Relaxed crystal structures

CuRhZrS4 (P4122), relaxed in r2SCAN:
{"group": "P4_122", "cell": {"a": 7.156, "c": 10.119}, "sites": [["Zr", "4a", 0, 0.2642, 0], ["Rh", "4b", 0.5, 0.2496, 0], ["Cu", "4c", 0.2612, 0.2612, 0.375], ["S", "8d", 0.9918, 0.2579, 0.2522], ["S", "8d", 0.5078, 0.2696, 0.237]]}

CuAlZrS4 (P4122), relaxed in r2SCAN:
{"group": "P4_122", "cell": {"a": 7.241, "c": 10.148}, "sites": [["Zr", "4a", 0, 0.257, 0], ["Al", "4b", 0.5, 0.2585, 0], ["Cu", "4c", 0.2565, 0.2565, 0.375], ["S", "8d", 0.9869, 0.2592, 0.2524], ["S", "8d", 0.507, 0.2617, 0.237]]}

ZrCuGa (F-43m), relaxed in r2SCAN:
{"group": "F-43m", "cell": {"a": 5.956}, "sites": [["Zr", "4a", 0, 0, 0], ["Ga", "4b", 0.5, 0.5, 0.5], ["Cu", "4c", 0.25, 0.25, 0.25]]}

ZrCuGa (F-43m), relaxed in r2SCANh:
{"group": "F-43m", "cell": {"a": 5.951}, "sites": [["Zr", "4a", 0, 0, 0], ["Ga", "4b", 0.5, 0.5, 0.5], ["Cu", "4c", 0.25, 0.25, 0.25]]}

Zr3Cu4Sn4 (I-42m), relaxed in r2SCAN:
{"group": "I-42m", "cell": {"a": 6.153, "c": 12.29}, "sites": [["Zr", "2b", 0, 0, 0.5], ["Zr", "4d", 0, 0.5, 0.25], ["Sn", "4c", 0, 0.5, 0], ["Sn", "4e", 0, 0, 0.2407], ["Cu", "8i", 0.2528, 0.2528, 0.1247]]}

CuZrTaS5 (Cmc21), relaxed in r2SCAN:
{"group": "Cmc2_1", "cell": {"a": 3.568, "b": 12.983, "c": 15.549}, "sites": [["Ta", "4a", 0, 0.2133, 0.112], ["Zr", "4a", 0, 0.2114, 0.409], ["Cu", "4a", 0, 0.6788, 0.2562], ["S", "4a", 0, 0.586, 0.135], ["S", "4a", 0, 0.5814, 0.377], ["S", "4a", 0, 0.1576, 0.9586], ["S", "4a", 0, 0.16, 0.5708], ["S", "4a", 0, 0.2926, 0.2539]]}

CuVS3 (Pnma), relaxed in r2SCAN:
{"group": "Pnma", "cell": {"a": 9.354, "b": 3.356, "c": 11.495}, "sites": [["V", "4c", 0.108, 0.25, 0.1296], ["Cu", "4c", 0.233, 0.75, 0.2857], ["S", "4c", 0.0771, 0.25, 0.3168], ["S", "4c", 0.2736, 0.75, 0.0949], ["S", "4c", 0.9234, 0.75, 0.0957]]}
